Relaxed structures from a DFT study of cleavage through a sheet of Pb on Cu sites in the (111) plane of Cu (Fm-3m); 4.52 Pb per nm² or 1 per 4 primitive cells of the plane, neutral cell, cut between atomic planes 2.06 Å apart

They can include metastable forms, forms that only their symmetry keeps from distorting, and reference structures, such as a clean host or a free molecule. Many lattices were held, and may come from another functional. Learned potentials proposed many of the starting structures, and made any amorphous part.

A slab (27 Cu and 1 Pb atoms), relaxed in r2SCAN with the first 4 atoms held:
28
Lattice="5.0534 0 0 2.5267 4.3764 0 0 0 24.9" pbc="T T F"
Cu 1.264 0.729 12.439
Cu 3.791 0.729 12.439
Cu 2.527 2.918 12.439
Cu 5.054 2.918 12.439
Cu 1.264 0.729 6.298
Cu 3.791 0.729 6.298
Cu 2.527 2.918 6.298
Cu 5.054 2.918 6.298
Cu 2.527 1.459 8.337
Cu 5.054 1.459 8.337
Cu 3.791 3.647 8.337
Cu 6.317 3.647 8.338
Cu 0.001 0 10.387
Cu 2.527 0 10.387
Cu 1.264 2.187 10.387
Cu 3.791 2.188 10.388
Cu 2.526 1.458 14.497
Cu 5.055 1.458 14.497
Cu 3.791 3.648 14.497
Cu 6.317 3.647 14.512
Cu 3.791 2.188 16.535
Cu 0.015 0.008 16.557
Cu 2.513 0.008 16.557
Cu 1.264 2.171 16.557
Cu 3.791 0.731 18.559
Cu 2.529 2.917 18.559
Cu 5.052 2.917 18.559
Pb 1.264 0.729 19.549

A periodic cell of the crystal with a sheet of the guest (Cu27Pb), relaxed in r2SCAN with its height free:
{"group": "R-3m", "cell": {"a": 5.053, "c": 44.517}, "sites": [["Cu", "6c", 0, 0, 0.1433], ["Cu", "6c", 0, 0, 0.284], ["Cu", "6c", 0, 0, 0.4312], ["Cu", "9e", 0, 0.5, 0], ["Cu", "18h", 0.0007, 0.5004, 0.8564], ["Cu", "18h", 0.0016, 0.5008, 0.4304], ["Cu", "18h", 0.0075, 0.5037, 0.2817], ["Pb", "3a", 0, 0, 0]]}
